Relaxed structures: Ti5GaSb2

Films of Ti5GaSb2 with (101) faces were cut to different thicknesses. Each has the bulk's composition, and bare surfaces. The in-plane lattice was held at the bulk's, and all atoms relaxed.

The (101) surface of Ti5GaSb2 (I4/mcm), 4.6 Å film, relaxed in r2SCAN:
16
Lattice="7.8156 -0.0047 0 -0.8544 7.7688 0 0 0 16.9059" pbc="T T F"
Sb 4.986 4.82 6.721
Ti 1.182 2.198 7.048
Sb 1.816 7.643 7.181
Ga 6.578 1.236 7.25
Ti 2.282 4.77 7.453
Ti 7.05 6.492 7.451
Ti 3.971 2.379 7.615
Ti 4.298 7.121 8.449
Ti 7.078 3.688 8.457
Ti 0.443 0.665 9.29
Ti 4.326 4.316 9.454
Ti 1.278 6.043 9.453
Ga 5.653 1.803 9.655
Sb 1.745 3.17 9.725
Ti 3.233 0.846 9.858
Sb 6.39 5.989 10.184

The (101) surface of Ti5GaSb2 (I4/mcm), 4.6 Å film, relaxed in PBEsol:
16
Lattice="7.7583 0 0 -0.8435 7.7124 0 0 0 16.9059" pbc="T T F"
Sb 4.946 4.766 6.769
Ti 1.172 2.218 7.052
Ga 6.514 1.236 7.238
Sb 1.802 7.594 7.178
Ti 7.006 6.447 7.43
Ti 2.263 4.76 7.485
Ti 3.916 2.353 7.674
Ti 4.256 7.079 8.439
Ti 7.043 3.659 8.467
Ti 0.468 0.672 9.232
Ti 1.278 5.978 9.421
Ti 4.293 4.29 9.476
Ga 5.629 1.789 9.668
Sb 1.739 3.144 9.728
Ti 3.212 0.807 9.854
Sb 6.353 5.972 10.136

The (101) surface of Ti5GaSb2 (I4/mcm), 6.9 Å film, relaxed in r2SCAN:
24
Lattice="7.8156 -0.0047 0 -0.8544 7.7688 0 0 0 19.2001" pbc="T T F"
Ti 1.129 2.109 6.728
Sb 4.814 4.926 6.854
Ga 6.554 1.187 7.23
Ti 2.06 4.821 7.209
Ti 7.019 6.617 7.28
Ti 4.076 2.357 7.584
Sb 1.779 7.691 7.551
Ti 7.16 3.764 8.044
Ti 4.263 7.184 8.721
Sb 1.782 3.112 9.259
Ti 0.373 0.73 9.443
Ga 5.738 1.954 9.6
Ti 1.363 5.796 9.6
Ti 4.25 4.257 9.756
Sb 6.465 5.916 9.94
Ti 3.281 1.062 10.479
Ti 7.383 3.565 11.156
Ti 6.319 0.346 11.616
Sb 3.201 6.416 11.649
Ti 2.418 3.74 11.92
Ga 4.887 2.682 11.97
Ti 0.318 6.383 11.991
Sb 0.977 1.364 12.345
Ti 5.538 5.158 12.472

The (101) surface of Ti5GaSb2 (I4/mcm), 6.9 Å film, relaxed in PBEsol:
24
Lattice="7.7583 0 0 -0.8435 7.7124 0 0 0 19.2001" pbc="T T F"
Ti 1.13 2.116 6.75
Sb 4.764 4.918 6.926
Ga 6.49 1.181 7.231
Ti 2.027 4.794 7.254
Ti 7 6.563 7.305
Ti 4.035 2.353 7.621
Sb 1.782 7.653 7.589
Ti 7.099 3.738 8.055
Ti 4.239 7.152 8.761
Sb 1.751 3.078 9.275
Ti 0.353 0.707 9.414
Ga 5.705 1.953 9.6
Ti 1.358 5.757 9.6
Ti 4.206 4.21 9.785
Sb 6.41 5.856 9.925
Ti 3.275 1.06 10.438
Ti 7.328 3.532 11.145
Ti 6.284 0.336 11.578
Sb 3.197 6.385 11.611
Ti 2.389 3.741 11.895
Ti 0.327 6.318 11.945
Ga 4.853 2.649 11.968
Sb 0.997 1.339 12.274
Ti 5.521 5.135 12.45

The (101) surface of Ti5GaSb2 (I4/mcm), 9.2 Å film, relaxed in r2SCAN:
32
Lattice="7.8156 -0.0047 0 -0.8544 7.7688 0 0 0 21.4931" pbc="T T F"
Ti 1.162 2.094 6.776
Sb 4.861 4.881 6.846
Ga 6.57 1.184 7.203
Ti 2.108 4.73 7.194
Ti 7.038 6.548 7.369
Sb 1.824 7.624 7.416
Ti 4.06 2.311 7.58
Ti 7.165 3.743 8.121
Ti 4.332 7.161 8.643
Sb 1.757 3.126 9.333
Ti 0.362 0.701 9.389
Ti 1.304 5.792 9.49
Ga 5.748 1.907 9.601
Ti 4.278 4.2 9.684
Sb 6.43 5.934 10.133
Ti 3.264 1.031 10.277
Ti 7.266 3.533 11.216
Sb 3.245 6.399 11.361
Ti 6.252 0.364 11.809
Ga 4.782 2.657 11.892
Ti 0.556 6.546 12.003
Ti 2.352 3.868 12.104
Sb 0.957 1.443 12.16
Ti 5.343 5.172 12.85
Ti 3.365 0.822 13.372
Ti 6.47 2.254 13.913
Sb 0.036 4.714 14.077
Ti 2.638 5.785 14.124
Ga 3.96 3.38 14.29
Ti -0.248 7.607 14.299
Sb 4.815 7.452 14.647
Ti 1.553 2.475 14.717

The (101) surface of Ti5GaSb2 (I4/mcm), 9.2 Å film, relaxed in PBEsol:
32
Lattice="7.7583 0 0 -0.8435 7.7124 0 0 0 21.4931" pbc="T T F"
Ti 1.172 2.111 6.834
Sb 4.828 4.877 6.908
Ga 6.512 1.19 7.22
Ti 2.098 4.72 7.257
Ti 7.03 6.502 7.411
Sb 1.836 7.594 7.46
Ti 4.021 2.323 7.614
Ti 7.104 3.722 8.154
Ti 4.307 7.127 8.683
Ti 0.352 0.692 9.377
Sb 1.732 3.117 9.377
Ti 1.299 5.776 9.503
Ga 5.712 1.905 9.609
Ti 4.239 4.17 9.711
Sb 6.38 5.885 10.132
Ti 3.253 1.031 10.261
Ti 7.202 3.506 11.232
Sb 3.233 6.365 11.361
Ti 6.216 0.368 11.783
Ga 4.744 2.633 11.884
Ti 0.555 6.474 11.99
Sb 0.965 1.421 12.116
Ti 2.345 3.846 12.116
Ti 5.305 5.123 12.81
Ti 3.352 0.815 13.34
Ti 6.435 2.215 13.879
Sb 0.018 4.656 14.033
Ti 2.583 5.748 14.083
Ti -0.245 7.53 14.237
Ga 3.943 3.348 14.273
Sb 4.784 7.373 14.585
Ti 1.526 2.427 14.659

The (101) surface of Ti5GaSb2 (I4/mcm), 11.5 Å film, relaxed in r2SCAN:
40
Lattice="7.8156 -0.0047 0 -0.8544 7.7688 0 0 0 23.7874" pbc="T T F"
Ti 1.162 2.109 6.726
Sb 4.851 4.876 6.837
Ga 6.587 1.173 7.193
Ti 2.089 4.749 7.169
Ti 7.039 6.568 7.327
Sb 1.814 7.644 7.384
Ti 4.072 2.307 7.561
Ti 7.171 3.739 8.075
Ti 4.312 7.152 8.625
Sb 1.774 3.127 9.305
Ti 0.386 0.723 9.419
Ti 1.36 5.814 9.459
Ga 5.74 1.889 9.57
Ti 4.3 4.207 9.713
Sb 6.468 5.922 10.047
Ti 3.257 1.044 10.334
Ti 7.29 3.472 11.115
Sb 3.239 6.418 11.398
Ti 6.289 0.377 11.739
Ga 4.821 2.642 11.893
Ti 0.552 6.603 11.893
Ti 2.41 3.855 12.048
Sb 0.93 1.485 12.389
Ti 5.377 5.187 12.672
Ti 3.402 0.914 13.453
Sb 0.087 4.64 13.74
Ti 6.434 2.295 14.074
Ga 3.972 3.473 14.216
Ti -0.32 7.319 14.328
Ti 2.541 5.794 14.368
Sb 4.78 7.435 14.481
Ti 1.544 2.631 15.161
Ti 5.656 5.097 15.712
Ti 4.569 1.861 16.226
Sb 2.305 0.202 16.403
Ti 0.667 5.278 16.46
Ti 7.213 0.155 16.618
Ga 3.169 4.238 16.594
Sb 7.038 2.915 16.95
Ti 3.834 6.716 17.061

The (101) surface of Ti5GaSb2 (I4/mcm), 11.5 Å film, relaxed in PBEsol:
40
Lattice="7.7583 0 0 -0.8435 7.7124 0 0 0 23.7874" pbc="T T F"
Ti 1.162 2.126 6.793
Sb 4.811 4.876 6.909
Ga 6.519 1.178 7.223
Ti 2.077 4.738 7.251
Ti 7.019 6.522 7.379
Sb 1.813 7.615 7.458
Ti 4.02 2.324 7.603
Ti 7.1 3.718 8.123
Ti 4.277 7.118 8.677
Ti 0.358 0.715 9.425
Sb 1.744 3.109 9.357
Ti 1.34 5.791 9.499
Ga 5.683 1.886 9.588
Ti 4.253 4.18 9.744
Sb 6.402 5.878 10.061
Ti 3.228 1.032 10.34
Ti 7.218 3.451 11.128
Sb 3.216 6.38 11.428
Ti 6.246 0.378 11.724
Ga 4.776 2.614 11.893
Ti 0.538 6.54 11.893
Ti 2.394 3.832 12.063
Sb 0.931 1.472 12.358
Ti 5.343 5.132 12.659
Ti 3.373 0.902 13.446
Sb 0.086 4.585 13.725
Ti 6.39 2.263 14.043
Ga 3.954 3.436 14.199
Ti -0.294 7.256 14.288
Ti 2.526 5.728 14.361
Sb 4.754 7.365 14.43
Ti 1.55 2.607 15.109
Ti 5.621 5.044 15.664
Ti 4.57 1.83 16.184
Sb 2.312 0.212 16.329
Ti 0.659 5.268 16.407
Ti 7.181 0.162 16.535
Ga 3.159 4.19 16.564
Sb 7.022 2.895 16.878
Ti 3.841 6.68 16.994
